Relaxed structures: Rh(111) on KCl(110) (rock salt structure)

The metal film is strained to fit the substrate, and the learned potential PET-MAD placed it. DFT then relaxed the substrate's upper half and the film's two nearest planes, with the rest of the film rigid.

The substrate's slab alone (12 Cl and 12 K atoms), relaxed in r2SCAN+rVV10:
24
Lattice="4.4089 0 0 0 18.7055 0 0 0 27.1499" pbc="T T F"
K 2.203 3.114 5.544
Cl 2.207 6.231 5.5
K 2.203 9.35 5.544
Cl 2.207 12.466 5.5
K 2.203 15.585 5.544
Cl 2.207 18.701 5.5
K 0 0 7.645
Cl 0 3.118 7.645
K 0 6.235 7.645
Cl 0 9.353 7.645
K 0 12.47 7.645
Cl 0 15.588 7.645
K 2.204 3.116 9.934
Cl 2.204 6.232 9.906
K 2.204 9.348 9.938
Cl 2.203 12.467 9.907
K 2.203 15.585 9.937
Cl 2.204 18.7 9.906
K 0 6.228 11.994
K 4.407 12.465 11.995
K 4.408 18.703 11.995
Cl 0.001 3.108 12.057
Cl 0 9.349 12.055
Cl 0.001 15.578 12.056

The substrate's slab alone (12 Cl and 12 K atoms), relaxed in r2SCAN+rVV10:
24
Lattice="4.4089 0 0 0 18.7055 0 0 0 27.1499" pbc="T T F"
K 2.203 3.114 5.544
Cl 2.207 6.231 5.5
K 2.203 9.35 5.544
Cl 2.207 12.466 5.5
K 2.203 15.585 5.544
Cl 2.207 18.701 5.5
K 0 0 7.645
Cl 0 3.118 7.645
K 0 6.235 7.645
Cl 0 9.353 7.645
K 0 12.47 7.645
Cl 0 15.588 7.645
Cl 2.205 0 9.85
K 2.205 3.118 9.85
Cl 2.205 6.235 9.85
K 2.205 9.353 9.85
Cl 2.205 12.47 9.85
K 2.205 15.588 9.85
K 0.001 0 11.95
K 0.001 6.235 11.95
K 0.001 12.47 11.95
Cl 4.407 3.113 11.988
Cl 4.407 9.348 11.988
Cl 4.407 15.583 11.988

The strained film alone (56 Rh atoms), relaxed in r2SCAN+rVV10:
56
Lattice="4.4089 0 0 0 18.7055 0 0 0 27.1499" pbc="T T F"
Rh 2.239 0.596 14.254
Rh 0.034 1.932 14.254
Rh 2.239 3.269 14.254
Rh 0.034 4.605 14.254
Rh 2.239 5.941 14.254
Rh 0.034 7.277 14.254
Rh 2.239 8.613 14.254
Rh 0.034 9.949 14.254
Rh 2.239 11.285 14.254
Rh 0.034 12.621 14.254
Rh 2.239 13.957 14.254
Rh 0.034 15.294 14.254
Rh 2.239 16.63 14.254
Rh 0.034 17.966 14.254
Rh 3.74 0.594 16.452
Rh 1.535 1.93 16.452
Rh 3.74 3.266 16.452
Rh 1.535 4.602 16.452
Rh 3.74 5.938 16.452
Rh 1.535 7.274 16.452
Rh 3.74 8.61 16.452
Rh 1.535 9.947 16.452
Rh 3.74 11.283 16.452
Rh 1.535 12.619 16.452
Rh 3.74 13.955 16.452
Rh 1.535 15.291 16.452
Rh 3.74 16.627 16.452
Rh 1.535 17.963 16.452
Rh 0.831 0.594 18.642
Rh 3.035 1.931 18.642
Rh 0.831 3.267 18.642
Rh 3.035 4.603 18.642
Rh 0.831 5.939 18.642
Rh 3.035 7.275 18.642
Rh 0.831 8.611 18.642
Rh 3.035 9.947 18.642
Rh 0.831 11.283 18.642
Rh 3.035 12.619 18.642
Rh 0.831 13.956 18.642
Rh 3.035 15.292 18.642
Rh 0.831 16.628 18.642
Rh 3.035 17.964 18.642
Rh 2.3 0.595 20.829
Rh 0.096 1.931 20.829
Rh 2.3 3.267 20.829
Rh 0.096 4.603 20.829
Rh 2.3 5.939 20.829
Rh 0.096 7.275 20.829
Rh 2.3 8.611 20.829
Rh 0.096 9.947 20.829
Rh 2.3 11.283 20.829
Rh 0.096 12.619 20.829
Rh 2.3 13.956 20.829
Rh 0.096 15.292 20.829
Rh 2.3 16.628 20.829
Rh 0.096 17.964 20.829
